Relaxed structures: Fm-3m SnTe(100) on R3m GeTe(11-20)

4 cells of SnTe(100) on 3 of GeTe(11-20), with [011] along [1-10-1]; the film is strained by +1.6% and −4.7% in the plane and +0.3% along its normal. The learned potential PET-MAD placed the film on the substrate, for up to three pairs of terminations. DFT then relaxed up to 6 Å on each side of the interface, with the rest of the substrate held and the rest of the film rigid, and the same atoms of each slab alone.

The interface (33 Ge, 28 Sn and 61 Te atoms), relaxed in r2SCAN+rVV10:
122
Lattice="4.3195 0 0 0.843 18.0058 0 0 0 56" pbc="T T F"
Te 4.105 2.761 6.523
Te 4.386 8.762 6.523
Te 4.667 14.764 6.523
Ge 4.02 0.068 6.793
Ge 4.301 6.07 6.793
Ge 4.582 12.072 6.793
Ge 2.08 2.937 8.404
Ge 2.361 8.939 8.404
Ge 2.642 14.941 8.404
Te 2.084 5.783 8.597
Te 2.365 11.785 8.597
Te 2.646 17.787 8.597
Te 4.142 2.795 10.79
Te 4.423 8.796 10.79
Te 4.704 14.798 10.79
Ge 4.233 0.078 10.869
Ge 4.514 6.08 10.869
Ge 4.795 12.082 10.869
Ge 2.281 2.988 12.853
Te 2.133 5.795 12.853
Ge 2.562 8.99 12.853
Te 2.414 11.797 12.853
Ge 2.843 14.992 12.853
Te 2.695 17.799 12.853
Te 4.152 2.794 14.942
Ge 4.582 5.989 14.942
Te 4.433 8.796 14.942
Ge 4.863 11.991 14.942
Te 4.714 14.798 14.942
Ge 5.144 17.993 14.942
Ge 2.281 2.988 17.03
Te 2.133 5.795 17.03
Ge 2.562 8.99 17.03
Te 2.414 11.797 17.03
Ge 2.843 14.992 17.03
Te 2.695 17.799 17.03
Te 4.152 2.794 19.118
Ge 4.582 5.989 19.118
Te 4.433 8.796 19.118
Ge 4.863 11.991 19.118
Te 4.714 14.798 19.118
Ge 5.144 17.993 19.118
Ge 2.281 2.988 21.207
Te 2.133 5.795 21.207
Ge 2.562 8.99 21.207
Te 2.414 11.797 21.207
Ge 2.843 14.992 21.207
Te 2.695 17.799 21.207
Ge 4.236 0.06 23.234
Ge 4.53 6.056 23.232
Te 4.127 2.787 23.268
Te 4.423 8.789 23.27
Ge 4.836 12.046 23.278
Te 4.706 14.8 23.286
Ge 2.411 9.005 25.434
Te 2.424 11.81 25.41
Ge 2.069 2.953 25.486
Te 2.074 5.805 25.542
Ge 2.738 14.922 25.5
Te 2.645 17.79 25.511
Te 4.084 2.813 27.342
Ge 4.009 0.145 27.372
Ge 4.32 6.14 27.401
Te 4.391 8.837 27.358
Ge 4.838 12.03 27.436
Te 4.729 14.751 27.42
Te 2.206 11.893 29.879
Sn 3.793 0.483 30.448
Sn 3.987 4.969 30.427
Sn 4.153 9.474 30.431
Te 1.988 7.33 30.465
Sn 4.416 14.065 30.458
Te 2.429 16.373 30.491
Te 1.794 2.833 30.552
Sn 1.773 2.829 33.528
Te 4.055 5.112 33.537
Sn 1.973 7.328 33.526
Sn 2.413 16.328 33.543
Te 3.844 0.599 33.559
Te 4.261 9.614 33.603
Sn 2.183 11.822 33.636
Te 4.475 14.093 33.621
Sn 3.838 0.594 36.744
Te 1.783 2.845 36.744
Sn 4.048 5.095 36.744
Te 1.994 7.346 36.744
Sn 4.259 9.597 36.744
Te 2.205 11.848 36.744
Sn 4.47 14.098 36.744
Te 2.416 16.349 36.744
Te 3.838 0.594 39.922
Sn 1.783 2.845 39.922
Te 4.048 5.095 39.922
Sn 1.994 7.346 39.922
Te 4.259 9.597 39.922
Sn 2.205 11.848 39.922
Te 4.47 14.098 39.922
Sn 2.416 16.349 39.922
Sn 3.838 0.594 43.1
Te 1.783 2.845 43.1
Sn 4.048 5.095 43.1
Te 1.994 7.346 43.1
Sn 4.259 9.597 43.1
Te 2.205 11.848 43.1
Sn 4.47 14.098 43.1
Te 2.416 16.349 43.1
Te 3.827 0.584 46.318
Te 4.037 5.086 46.318
Te 4.248 9.587 46.318
Te 4.459 14.088 46.318
Sn 1.78 2.848 46.383
Sn 1.99 7.35 46.383
Sn 2.201 11.851 46.383
Sn 2.412 16.352 46.383
Sn 3.835 0.6 49.309
Sn 4.046 5.101 49.309
Sn 4.257 9.603 49.309
Sn 4.468 14.104 49.309
Te 1.771 2.834 49.426
Te 1.982 7.335 49.426
Te 2.192 11.837 49.426
Te 2.403 16.338 49.426

The strained slab of Fm-3m SnTe(100) alone (28 Sn and 28 Te atoms), relaxed in r2SCAN+rVV10:
56
Lattice="4.3195 0 0 0.843 18.0058 0 0 0 33.6" pbc="T T F"
Te 1.744 2.81 7.322
Te 1.954 7.312 7.322
Te 2.165 11.814 7.321
Te 2.376 16.315 7.321
Sn 3.872 0.656 7.436
Sn 4.083 5.157 7.438
Sn 4.293 9.659 7.437
Sn 4.505 14.161 7.436
Sn 1.769 2.842 10.337
Sn 1.98 7.343 10.337
Sn 2.191 11.844 10.336
Sn 2.402 16.346 10.336
Te 3.798 0.551 10.419
Te 4.008 5.052 10.42
Te 4.22 9.554 10.419
Te 4.43 14.055 10.419
Sn 3.828 0.583 13.626
Te 1.773 2.833 13.626
Sn 4.038 5.084 13.626
Te 1.984 7.335 13.626
Sn 4.249 9.586 13.626
Te 2.195 11.836 13.626
Sn 4.46 14.087 13.626
Te 2.406 16.338 13.626
Te 3.828 0.583 16.804
Sn 1.773 2.833 16.804
Te 4.038 5.084 16.804
Sn 1.984 7.335 16.804
Te 4.249 9.586 16.804
Sn 2.195 11.836 16.804
Te 4.46 14.087 16.804
Sn 2.406 16.338 16.804
Sn 3.828 0.583 19.982
Te 1.773 2.833 19.982
Sn 4.038 5.084 19.982
Te 1.984 7.335 19.982
Sn 4.249 9.586 19.982
Te 2.195 11.836 19.982
Sn 4.46 14.087 19.982
Te 2.406 16.338 19.982
Te 3.817 0.573 23.199
Te 4.027 5.074 23.199
Te 4.238 9.576 23.199
Te 4.449 14.077 23.199
Sn 1.77 2.837 23.265
Sn 1.98 7.338 23.265
Sn 2.191 11.84 23.265
Sn 2.402 16.341 23.265
Sn 3.825 0.589 26.19
Sn 4.036 5.09 26.19
Sn 4.247 9.591 26.19
Sn 4.458 14.093 26.19
Te 1.761 2.822 26.307
Te 1.972 7.324 26.307
Te 2.182 11.825 26.307
Te 2.393 16.327 26.307
